Relaxed surfaces of BaSrCaWO6 (I-4)

Miller indices refer to the conventional cell with roughly a = 5.8 Å, c = 8.4 Å. A slab's termination, or an adsorbate's site, needn't be the most stable one. Unless it was free, the lattice is the bulk crystal's, which may come from another functional.

A (110) slab (3 Ba, 3 Ca, 18 O, 3 Sr and 3 W atoms), relaxed in r2SCAN with the first 10 atoms held:
30
Lattice="5.8911 0 0 -0.1181 5.8899 0 0 0 26.7344" pbc="T T F"
O 4.257 4.212 12.024
Ca 0 0 12.452
O 4.26 1.599 12.452
W 2.886 2.945 12.452
O 1.513 4.291 12.452
O 1.647 1.549 12.879
O 3.121 3.315 14.316
Sr 2.946 0 14.513
Ba -0.059 2.945 14.513
O 5.408 5.649 14.711
O 1.174 1.155 7.672
Ca 2.792 2.934 8.206
W 0.003 0.087 8.545
O 4.515 1.398 8.545
O 4.432 4.631 8.477
O 1.134 4.527 8.648
O 0.293 0.466 10.304
Sr 5.754 3.005 10.295
Ba 2.839 5.872 10.377
O 2.559 2.71 10.538
O 1.123 1.476 16.34
O 1.424 4.744 16.523
O 4.28 1.108 16.565
Ca 2.906 2.95 16.641
W 5.726 5.836 16.604
O 4.709 4.271 16.952
Sr 0.157 2.742 18.408
O 0.071 0.252 18.497
Ba 2.88 0.111 18.615
O 2.474 2.606 18.825

A (101) slab (6 Ba, 6 Ca, 36 O, 6 Sr and 6 W atoms), relaxed in r2SCAN with the first 28 atoms held:
60
Lattice="5.8317 0 0 0 10.2377 0 0 0 30.1793" pbc="T T F"
O 4.816 4.306 12.693
O 1.9 9.425 12.693
Ba 2.916 1.729 12.879
Ba 0 6.848 12.879
O 0 1.877 12.982
O 2.916 6.996 12.982
O 1.621 4.112 13.295
O 4.537 9.231 13.295
W 0 3.458 14.078
W 2.916 8.577 14.078
O 4.211 2.955 14.965
O 1.295 8.073 14.965
O 0 5.039 15.173
O 2.916 10.158 15.173
Sr 0 0.068 15.276
Sr 2.916 5.187 15.276
O 1.016 2.459 15.358
O 3.932 7.578 15.358
Ca 2.916 1.797 16.474
Ca 0 6.916 16.474
O 4.816 0.984 17.486
O 1.9 6.103 17.486
Ba 0 3.526 17.672
Ba 2.916 8.645 17.672
O 2.916 3.674 17.775
O 0 8.793 17.775
O 1.621 0.79 18.088
O 4.537 5.909 18.088
O 5.25 6.239 7.738
Ba 0.108 0.416 8.054
O 1.744 2.594 8.081
Ba 2.927 5.079 8.18
O 3.204 0.219 8.263
O 4.489 2.703 8.531
O 1.619 7.519 8.636
W 2.994 1.816 9.206
W 0.02 6.864 9.301
O 5.501 8.582 10.001
O 1.439 0.937 10.195
O 4.18 6.357 10.171
Sr 2.98 8.876 10.28
O 0.924 5.638 10.358
O 2.721 3.297 10.481
O 4.154 0.992 10.613
Sr 0.083 3.171 10.587
Ca 2.927 5.146 11.678
Ca 0.016 10.233 11.674
W 5.831 0.131 18.899
W 2.978 5.284 18.991
Sr 3.269 2.08 19.666
Sr 0.217 6.899 19.735
O 4.135 9.908 19.746
O 5.728 1.783 19.847
O 1.372 4.585 19.871
O 2.771 6.893 19.926
O 4.111 4.385 20.165
O 0.86 9.287 20.21
Ca 0.665 3.06 21.364
Ca 2.618 9.761 21.359
O 2.239 1.6 21.76

A (001) slab (3 Ba, 3 Ca, 18 O, 3 Sr and 3 W atoms), relaxed in r2SCAN with the first 10 atoms held:
30
Lattice="5.8317 0 0 0 5.8317 0 0 0 26.5898" pbc="T T F"
O 2.916 2.916 12.107
Sr 2.916 0 12.287
Ba 0 2.916 12.287
O 0 0 12.468
O 1.621 1.016 14.299
O 4.211 4.816 14.299
W 0 0 14.391
Ca 2.916 2.916 14.391
O 4.816 1.621 14.483
O 1.016 4.211 14.483
O 0 0 7.891
Ba 2.916 0 8.108
O 2.916 2.916 8.234
Sr 0 2.916 8.274
Ca 0 0 10.114
O 1.276 1.913 10.119
O 4.556 3.919 10.119
O 3.915 1.275 10.236
W 2.916 2.916 10.164
O 1.917 4.556 10.236
O 0 0 16.353
Ba 2.916 0 16.547
Sr 0 2.916 16.514
O 2.916 2.916 16.573
O 1.446 1.709 18.284
O 4.386 4.122 18.284
W 2.916 2.916 18.416
Ca 0 0 18.765
O 4.03 1.56 18.962
O 1.802 4.271 18.962

A (101) slab (6 Ba, 6 Ca, 36 O, 6 Sr and 6 W atoms), relaxed in r2SCAN with the first 22 atoms held:
60
Lattice="5.8911 0 0 -0.1181 10.1346 0 0 0 30.1793" pbc="T T F"
Ca 3.005 1.644 12.693
Ca 0 6.712 12.693
O 1.358 0.396 13.705
O 4.244 5.463 13.705
Ba 0.059 3.322 13.891
Ba 2.946 8.389 13.891
O 4.636 0.715 13.994
O 1.631 5.782 13.994
O 2.771 3.268 14.307
O 5.657 8.335 14.307
W 3.005 5 15.09
W 0 10.067 15.09
O 0.483 1.59 15.977
O 3.37 6.658 15.977
O 4.378 4.218 16.185
O 1.374 9.285 16.185
Sr 3.064 1.611 16.288
Sr 0.059 6.678 16.288
O 1.634 4.612 16.37
O 4.521 9.679 16.37
Ca 0.118 3.288 17.486
Ca 3.005 8.356 17.486
Ca -0.029 10.082 8.092
O 4.454 8.828 9.032
O 1.793 9.448 8.968
O 1.388 3.863 9.065
Ba -0.012 6.584 9.21
O 5.673 1.666 9.272
Ba 3.019 1.842 9.341
O 4.571 4.259 9.35
O 2.593 6.798 9.358
W 0.065 3.393 10.235
W 2.91 8.406 10.201
O 3.293 10.037 11.215
O 0.421 4.957 11.302
Sr 3.023 5.055 11.315
O 1.385 8.104 11.348
O 1.325 2.386 11.37
O 4.135 7.466 11.378
O 4.53 2.795 11.509
Sr 0.026 0.108 11.55
Ba 0.055 9.993 18.639
O 1.473 7.246 18.689
O 4.485 2.049 18.756
Ba 3.047 4.985 18.796
O 4.698 7.596 18.777
O 1.82 2.544 18.892
O 5.7 5.048 18.911
O 2.69 10.103 18.959
W 3.083 1.584 20.03
W 0.081 6.639 19.998
Sr 2.981 8.174 20.644
Sr 0.185 3.436 20.781
O 1.355 5.675 20.919
O 3.648 3.029 21
O 0.506 8.326 20.956
O 1.466 1.284 21.131
O 4.53 6.303 21.064
O 4.131 0.345 21.158
Ca 0.007 10.058 22.077

A (110) slab (5 Ba, 5 Ca, 30 O, 5 Sr and 5 W atoms), relaxed in r2SCAN with the first 20 atoms held:
50
Lattice="5.8911 0 0 -0.1181 5.8899 0 0 0 34.9818" pbc="T T F"
O 3.121 3.315 14.316
Sr 2.946 0 14.513
Ba -0.059 2.945 14.513
O 5.408 5.649 14.711
O 1.371 1.267 16.147
W 0 0 16.575
O 4.517 1.346 16.575
Ca 2.886 2.945 16.575
O 1.255 4.544 16.575
O 4.533 4.494 17.003
O 0.234 0.37 18.44
Ba 2.946 0 18.637
Sr -0.059 2.945 18.637
O 2.522 2.704 18.834
O 4.257 4.212 20.271
Ca 0 0 20.699
O 4.26 1.599 20.699
W 2.886 2.945 20.699
O 1.513 4.291 20.699
O 1.647 1.549 21.127
O 1.206 1.163 7.728
Ca 2.812 2.927 8.202
O 4.531 1.388 8.542
O 4.456 4.619 8.5
W 0.02 0.082 8.576
O 1.157 4.523 8.658
O 0.284 0.448 10.337
Sr 5.774 3.006 10.289
Ba 2.854 5.859 10.387
O 2.581 2.696 10.535
O 4.294 4.193 12.004
W 2.883 2.93 12.43
O 1.537 4.309 12.442
O 4.234 1.556 12.505
Ca 5.77 5.88 12.522
O 1.62 1.562 12.862
O 3.113 3.31 22.579
Ba 5.812 2.959 22.718
Sr 2.925 0.006 22.791
O 5.513 5.671 22.953
O 1.114 1.524 24.601
O 4.274 1.088 24.781
O 1.468 4.788 24.818
Ca 2.926 2.964 24.893
W 5.75 5.858 24.856
O 4.75 4.275 25.171
O 0.063 0.281 26.748
Sr 0.194 2.77 26.656
Ba 2.917 0.13 26.88
O 2.516 2.618 27.082

A (100) slab (6 Ba, 6 Ca, 36 O, 6 Sr and 6 W atoms), relaxed in r2SCAN with the first 22 atoms held:
60
Lattice="5.8317 0 0 0 8.4144 0 0 0 33.6211" pbc="T T F"
O 1.9 8.323 13.732
O 1.016 4.116 14.058
O 4.537 0.092 14.337
W 2.916 0 15.353
O 2.916 1.923 15.353
Sr 0 2.104 15.353
Ca 2.916 4.207 15.353
Ba 0 6.311 15.353
O 2.916 6.491 15.353
O 1.295 0.092 16.368
O 4.816 4.116 16.648
O 3.932 8.323 16.974
O 1.621 4.299 17.253
Ca 0 0 18.268
Ba 2.916 2.104 18.268
O 0 2.284 18.268
W 0 4.207 18.268
O 0 6.131 18.268
Sr 2.916 6.311 18.268
O 4.211 4.299 19.284
O 1.9 8.323 19.563
O 1.016 4.116 19.889
O 1.555 8.308 8.179
O 4.414 0.187 8.397
W 2.887 0.021 9.359
Ba 5.814 6.571 9.535
O 2.664 1.961 9.615
O 3.045 6.46 9.573
Ca 3.009 4.19 9.696
Sr 0.019 1.692 9.768
O 5.006 4.038 10.605
O 1.487 8.294 10.832
O 4.187 0.051 11.014
O 1.711 4.381 11.45
Sr 2.939 6.503 12.262
Ba 2.93 2.009 12.396
O 0.084 2.264 12.38
W 0.035 4.192 12.414
O 5.712 6.103 12.39
Ca 0.016 8.379 12.51
O 4.225 4.199 13.363
O 4.523 8.406 20.258
Ca 2.9 4.172 21.111
O 3.035 1.896 21.231
Ba 5.818 6.216 21.225
O 2.832 6.471 21.241
W 2.881 8.399 21.207
Sr 5.808 2.296 21.359
O 1.204 0.174 22.171
O 4.56 4.258 22.607
O 1.429 4.087 22.789
O 3.742 8.245 23.016
Sr 2.897 5.899 23.853
Ca 5.738 8.397 23.925
O 5.703 2.253 24.048
O 0.252 6.168 24.006
Ba 2.934 2.364 24.086
W 0.029 4.228 24.262
O 4.333 4.394 25.224
O 1.361 4.1 25.442
